Relaxed structures: P-4m2 Si3Ge(210) [diamond structure (310)] on Fm-3m RbH(100)

3 cells of Si3Ge(210) on 8 of RbH(100), with [1-20] along [011]; the film is strained by +2.2% and −2.5% in the plane and +0.0% along its normal. The learned potential PET-MAD placed the film on the substrate, for up to three pairs of terminations. DFT then relaxed up to 6 Å on each side of the interface, with the rest of the substrate held and the rest of the film rigid, and the same atoms of each slab alone.

The interface (Ge39H74Rb56Si117), relaxed in r2SCAN+rVV10:
286
Lattice="8.4297 0 0 0 16.8593 0 0 0 57.6" pbc="T T F"
Rb 4.214 -0.001 6.801
Rb 8.428 -0.001 6.801
Rb 4.214 4.214 6.801
Rb 8.428 4.214 6.801
Rb 4.214 8.428 6.801
Rb 8.428 8.428 6.801
Rb 4.214 12.643 6.801
Rb 8.428 12.643 6.801
H 2.102 2.103 6.875
H 6.317 2.103 6.875
H 2.102 6.318 6.875
H 6.317 6.318 6.875
H 2.102 10.533 6.875
H 6.317 10.533 6.875
H 2.102 14.748 6.875
H 6.317 14.748 6.875
H 4.213 0.002 9.766
H 8.427 0.002 9.766
Rb 2.117 2.116 9.781
Rb 6.332 2.116 9.781
H 4.213 4.217 9.766
H 8.427 4.217 9.766
Rb 2.117 6.33 9.781
Rb 6.332 6.33 9.781
H 4.213 8.431 9.766
H 8.427 8.431 9.766
Rb 2.117 10.545 9.781
Rb 6.332 10.545 9.781
H 4.213 12.646 9.766
H 8.427 12.646 9.766
Rb 2.117 14.76 9.781
Rb 6.332 14.76 9.781
Rb 0 0 12.761
Rb 4.215 0 12.761
H 2.107 2.107 12.761
H 6.322 2.107 12.761
Rb 0 4.215 12.761
Rb 4.215 4.215 12.761
H 2.107 6.322 12.761
H 6.322 6.322 12.761
Rb 0 8.43 12.761
Rb 4.215 8.43 12.761
H 2.107 10.537 12.761
H 6.322 10.537 12.761
Rb 0 12.645 12.761
Rb 4.215 12.645 12.761
H 2.107 14.752 12.761
H 6.322 14.752 12.761
H 0 0 15.742
H 4.215 0 15.742
Rb 2.107 2.107 15.742
Rb 6.322 2.107 15.742
H 0 4.215 15.742
H 4.215 4.215 15.742
Rb 2.107 6.322 15.742
Rb 6.322 6.322 15.742
H 0 8.43 15.742
H 4.215 8.43 15.742
Rb 2.107 10.537 15.742
Rb 6.322 10.537 15.742
H 0 12.645 15.742
H 4.215 12.645 15.742
Rb 2.107 14.752 15.742
Rb 6.322 14.752 15.742
Rb 0 0 18.722
Rb 4.215 0 18.722
H 2.107 2.107 18.722
H 6.322 2.107 18.722
Rb 0 4.215 18.722
Rb 4.215 4.215 18.722
H 2.107 6.322 18.722
H 6.322 6.322 18.722
Rb 0 8.43 18.722
Rb 4.215 8.43 18.722
H 2.107 10.537 18.722
H 6.322 10.537 18.722
Rb 0 12.645 18.722
Rb 4.215 12.645 18.722
H 2.107 14.752 18.722
H 6.322 14.752 18.722
H 4.34 0.022 21.636
Rb 6.305 2.147 21.562
Rb 6.352 10.514 21.645
Rb 2.136 2.04 21.732
H 0.009 4.116 21.707
H 4.238 4.143 21.716
Rb 2.105 6.272 21.698
Rb 6.395 6.277 21.703
H 4.293 8.412 21.7
Rb 2.16 10.59 21.73
H 4.34 12.609 21.676
Rb 6.273 14.724 21.66
H 0.024 8.466 21.812
H 8.325 16.832 21.796
Rb 2.216 14.745 21.862
H 8.353 12.671 21.974
H 2.361 10.451 24.444
H 1.918 2.086 24.546
H 6.355 6.051 24.454
H 2.278 6.186 24.541
Rb 8.165 0.341 24.647
H 2.384 14.61 24.622
Rb 4.159 4.098 24.735
Rb 4.29 8.078 24.671
Rb 0.532 8.341 24.998
Rb 0.181 4.418 25.135
Rb 0.511 12.714 25.311
Rb 4.029 12.348 25.594
H 6.565 8.147 26.224
H 6.284 13.93 26.196
Rb 3.02 16.809 26.182
H 5.343 1.389 26.41
Si 6.343 2.37 27.056
Si 6.446 8.708 27.626
Si 6.589 14.204 27.673
Ge 4.142 9.508 27.825
Si 8.162 10.409 27.816
Si 8.249 15.95 27.831
Ge 4.711 3.456 28.413
Si 0.828 6.08 28.648
Si 2.676 2.346 28.742
Si 2.557 13.494 28.741
Ge 4.497 14.803 28.658
Si 6.995 0.901 28.822
Si 7.055 6.825 28.937
Si 2.503 7.89 28.939
Si 6.906 12.139 28.887
Ge 1.111 3.892 29.634
Si 5.309 5.374 29.658
Ge 0.89 9.492 29.726
Si 5.025 10.883 29.677
Ge 0.954 14.994 29.726
Si 5.166 16.702 29.834
Si 7.784 2.406 30.503
Si 3.393 1.093 30.641
Si 3.551 6.655 30.637
Si 3.431 12.293 30.605
Si 7.735 13.531 30.643
Si 7.717 8.103 30.782
Ge 6.053 3.814 31.409
Si 1.738 16.474 31.444
Si 1.826 5.303 31.488
Ge 5.952 9.536 31.45
Si 1.764 10.889 31.459
Ge 6.012 15.015 31.453
Si 0.09 1.041 32.324
Si 4.315 2.43 32.34
Si 4.288 13.629 32.342
Si 0.098 6.634 32.395
Si 4.335 8.055 32.358
Si 0.086 12.23 32.401
Ge 2.611 3.842 33.201
Si 6.798 5.27 33.212
Ge 2.611 9.462 33.201
Si 6.798 10.89 33.212
Ge 2.611 15.082 33.201
Si 6.798 16.51 33.212
Si 5.123 1.032 34.09
Si 0.936 2.395 34.08
Si 5.123 6.652 34.09
Si 0.936 8.014 34.08
Si 5.123 12.272 34.09
Si 0.936 13.634 34.08
Ge 7.669 3.842 34.931
Si 3.426 5.27 34.942
Ge 7.669 9.462 34.931
Si 3.426 10.89 34.942
Ge 7.669 15.082 34.931
Si 3.426 16.51 34.942
Si 1.751 1.032 35.821
Si 5.994 2.395 35.81
Si 1.751 6.652 35.821
Si 5.994 8.014 35.81
Si 1.751 12.272 35.821
Si 5.994 13.634 35.81
Ge 4.297 3.842 36.661
Si 0.055 5.27 36.673
Ge 4.297 9.462 36.661
Si 0.055 10.89 36.673
Ge 4.297 15.082 36.661
Si 0.055 16.51 36.673
Si 2.622 2.395 37.54
Si 2.622 8.014 37.54
Si 2.622 13.634 37.54
Si 6.809 1.032 37.551
Si 6.809 6.652 37.551
Si 6.809 12.272 37.551
Ge 0.925 3.842 38.392
Si 5.112 5.27 38.403
Ge 0.925 9.462 38.392
Si 5.112 10.89 38.403
Ge 0.925 15.082 38.392
Si 5.112 16.51 38.403
Si 3.437 1.032 39.281
Si 7.68 2.395 39.27
Si 3.437 6.652 39.281
Si 7.68 8.014 39.27
Si 3.437 12.272 39.281
Si 7.68 13.634 39.27
Ge 5.983 3.842 40.122
Si 1.74 5.27 40.133
Ge 5.983 9.462 40.122
Si 1.74 10.89 40.133
Ge 5.983 15.082 40.122
Si 1.74 16.51 40.133
Si 0.065 1.032 41.011
Si 4.308 2.395 41.001
Si 0.065 6.652 41.011
Si 4.308 8.014 41.001
Si 0.065 12.272 41.011
Si 4.308 13.634 41.001
Ge 2.611 3.842 41.852
Si 6.798 5.27 41.863
Ge 2.611 9.462 41.852
Si 6.798 10.89 41.863
Ge 2.611 15.082 41.852
Si 6.798 16.51 41.863
Si 5.123 1.032 42.741
Si 0.936 2.395 42.731
Si 5.123 6.652 42.741
Si 0.936 8.014 42.731
Si 5.123 12.272 42.741
Si 0.936 13.634 42.731
Ge 7.669 3.842 43.582
Si 3.426 5.27 43.593
Ge 7.669 9.462 43.582
Si 3.426 10.89 43.593
Ge 7.669 15.082 43.582
Si 3.426 16.51 43.593
Si 1.748 1.037 44.465
Si 5.969 2.405 44.454
Si 1.748 6.656 44.465
Si 5.969 8.025 44.454
Si 1.748 12.276 44.465
Si 5.969 13.645 44.454
Ge 4.274 3.835 45.322
Si 0.052 5.281 45.321
Ge 4.274 9.455 45.322
Si 0.052 10.901 45.321
Ge 4.274 15.075 45.322
Si 0.052 16.521 45.321
Si 6.791 1.04 46.184
Si 2.56 2.418 46.19
Si 6.791 6.66 46.184
Si 2.56 8.038 46.19
Si 6.791 12.28 46.184
Si 2.56 13.658 46.19
Si 5.113 5.273 47.034
Si 5.113 10.893 47.034
Si 5.113 16.513 47.034
Ge 0.846 3.847 47.062
Ge 0.846 9.467 47.062
Ge 0.846 15.086 47.062
Si 3.372 0.969 47.842
Si 3.372 6.589 47.842
Si 3.372 12.209 47.842
Si 7.586 2.41 47.929
Si 7.586 8.029 47.929
Si 7.586 13.649 47.929
Ge 6.006 3.954 48.799
Si 1.696 5.27 48.773
Ge 6.006 9.574 48.799
Si 1.696 10.89 48.773
Ge 6.006 15.194 48.799
Si 1.696 16.509 48.773
H 3.886 1.776 48.98
H 3.886 7.396 48.98
H 3.886 13.015 48.98
H 4.896 3.336 49.633
H 4.896 8.956 49.633
H 4.896 14.575 49.633
Si 0.276 1.292 49.662
Si 0.276 6.911 49.662
Si 0.276 12.531 49.662
H 6.764 4.855 49.763
H 6.764 10.475 49.763
H 6.764 16.095 49.763
H 2.294 4.447 49.865
H 2.294 10.066 49.865
H 2.294 15.686 49.865
H 1.184 2.293 50.293
H 1.184 7.912 50.293
H 1.184 13.532 50.293
H 7.789 0.82 50.731
H 7.789 6.44 50.731
H 7.789 12.059 50.731

The strained slab of P-4m2 Si3Ge(210) [diamond structure (310)] alone (Ge39H18Si117), relaxed in r2SCAN+rVV10:
174
Lattice="8.4297 0 0 0 16.8593 0 0 0 38.4" pbc="T T F"
Si 6.563 2.847 7.305
Si 6.563 8.468 7.305
Si 6.563 14.087 7.303
Si 7.811 4.496 8.426
Si 7.811 10.116 8.426
Si 7.811 15.735 8.425
Ge 4.62 3.473 8.476
Ge 4.62 9.093 8.476
Ge 4.62 14.713 8.475
Si 2.654 2.121 8.66
Si 2.654 7.741 8.661
Si 2.654 13.361 8.659
Si 6.953 1.046 8.858
Si 6.953 6.666 8.859
Si 6.953 12.287 8.858
Ge 1.156 3.703 9.778
Si 5.183 5.369 9.788
Ge 1.156 9.324 9.778
Si 5.183 10.989 9.788
Ge 1.156 14.943 9.777
Si 5.183 16.608 9.787
Si 3.471 1.078 10.652
Si 7.834 2.292 10.678
Si 3.471 6.699 10.652
Si 7.834 7.913 10.679
Si 3.47 12.319 10.652
Si 7.834 13.533 10.678
Ge 6.096 3.786 11.478
Si 1.847 5.217 11.507
Ge 6.095 9.407 11.477
Si 1.846 10.838 11.507
Ge 6.095 15.026 11.477
Si 1.846 16.457 11.507
Si 0.166 0.952 12.434
Si 4.378 2.376 12.387
Si 0.167 6.571 12.434
Si 4.378 7.996 12.387
Si 0.166 12.192 12.434
Si 4.378 13.615 12.387
Ge 2.682 3.801 13.249
Ge 2.682 9.421 13.249
Ge 2.682 15.041 13.249
Si 6.869 5.229 13.26
Si 6.869 10.848 13.26
Si 6.869 16.468 13.26
Si 5.194 0.991 14.138
Si 1.007 2.353 14.128
Si 5.194 6.611 14.138
Si 1.007 7.973 14.128
Si 5.194 12.231 14.138
Si 1.007 13.593 14.128
Ge 7.739 3.801 14.979
Si 3.497 5.229 14.99
Ge 7.739 9.421 14.979
Si 3.497 10.848 14.99
Ge 7.739 15.041 14.979
Si 3.497 16.468 14.99
Si 1.822 0.991 15.869
Si 6.065 2.353 15.858
Si 1.822 6.611 15.869
Si 6.065 7.973 15.858
Si 1.822 12.231 15.869
Si 6.065 13.593 15.858
Ge 4.367 3.801 16.709
Si 0.125 5.229 16.721
Ge 4.367 9.421 16.709
Si 0.125 10.848 16.721
Ge 4.367 15.041 16.709
Si 0.125 16.468 16.721
Si 6.88 0.991 17.599
Si 2.693 2.353 17.588
Si 6.88 6.611 17.599
Si 2.693 7.973 17.588
Si 6.88 12.231 17.599
Si 2.693 13.593 17.588
Ge 0.996 3.801 18.439
Ge 0.996 9.421 18.439
Ge 0.996 15.041 18.439
Si 5.183 5.229 18.451
Si 5.183 10.848 18.451
Si 5.183 16.468 18.451
Si 3.508 0.991 19.329
Si 7.75 2.353 19.318
Si 3.508 6.611 19.329
Si 7.75 7.973 19.318
Si 3.508 12.231 19.329
Si 7.75 13.593 19.318
Ge 6.053 3.801 20.17
Si 1.811 5.229 20.181
Ge 6.053 9.421 20.17
Si 1.811 10.848 20.181
Ge 6.053 15.041 20.17
Si 1.811 16.468 20.181
Si 4.378 2.353 21.049
Si 4.378 7.973 21.049
Si 4.378 13.593 21.049
Si 0.136 0.991 21.059
Si 0.136 6.611 21.059
Si 0.136 12.231 21.059
Ge 2.682 3.801 21.9
Si 6.869 5.229 21.911
Ge 2.682 9.421 21.9
Si 6.869 10.848 21.911
Ge 2.682 15.041 21.9
Si 6.869 16.468 21.911
Si 5.194 0.991 22.789
Si 1.007 2.353 22.779
Si 5.194 6.611 22.789
Si 1.007 7.973 22.779
Si 5.194 12.231 22.789
Si 1.007 13.593 22.779
Ge 7.739 3.801 23.63
Si 3.497 5.229 23.641
Ge 7.739 9.421 23.63
Si 3.497 10.848 23.641
Ge 7.739 15.041 23.63
Si 3.497 16.468 23.641
Si 1.818 0.995 24.513
Si 6.04 2.364 24.502
Si 1.818 6.615 24.513
Si 6.04 7.984 24.502
Si 1.818 12.235 24.513
Si 6.04 13.604 24.502
Ge 4.344 3.794 25.37
Si 0.123 5.24 25.369
Ge 4.344 9.414 25.37
Si 0.123 10.86 25.369
Ge 4.344 15.033 25.37
Si 0.123 16.479 25.369
Si 6.861 0.999 26.232
Si 2.63 2.377 26.238
Si 6.861 6.619 26.232
Si 2.63 7.997 26.238
Si 6.861 12.238 26.232
Si 2.63 13.617 26.238
Ge 0.917 3.806 27.11
Si 5.184 5.232 27.082
Ge 0.917 9.425 27.11
Si 5.184 10.852 27.082
Ge 0.917 15.045 27.11
Si 5.184 16.471 27.082
Si 3.442 0.928 27.89
Si 3.442 6.547 27.89
Si 3.442 12.167 27.89
Si 7.657 2.368 27.977
Si 7.657 7.988 27.977
Si 7.657 13.608 27.977
Ge 6.076 3.913 28.847
Si 1.766 5.229 28.821
Ge 6.076 9.533 28.847
Si 1.766 10.848 28.821
Ge 6.076 15.153 28.847
Si 1.766 16.468 28.821
H 3.956 1.734 29.028
H 3.956 7.354 29.028
H 3.956 12.974 29.028
Si 0.347 1.25 29.71
H 4.967 3.295 29.681
Si 0.347 6.87 29.71
H 4.967 8.914 29.681
Si 0.347 12.49 29.71
H 4.967 14.534 29.681
H 6.834 4.814 29.811
H 6.834 10.434 29.811
H 6.834 16.053 29.811
H 2.365 4.405 29.913
H 2.365 10.025 29.913
H 2.365 15.645 29.913
H 1.255 2.251 30.341
H 1.255 7.871 30.341
H 1.255 13.491 30.341
H 7.859 0.779 30.779
H 7.859 6.398 30.779
H 7.859 12.018 30.779
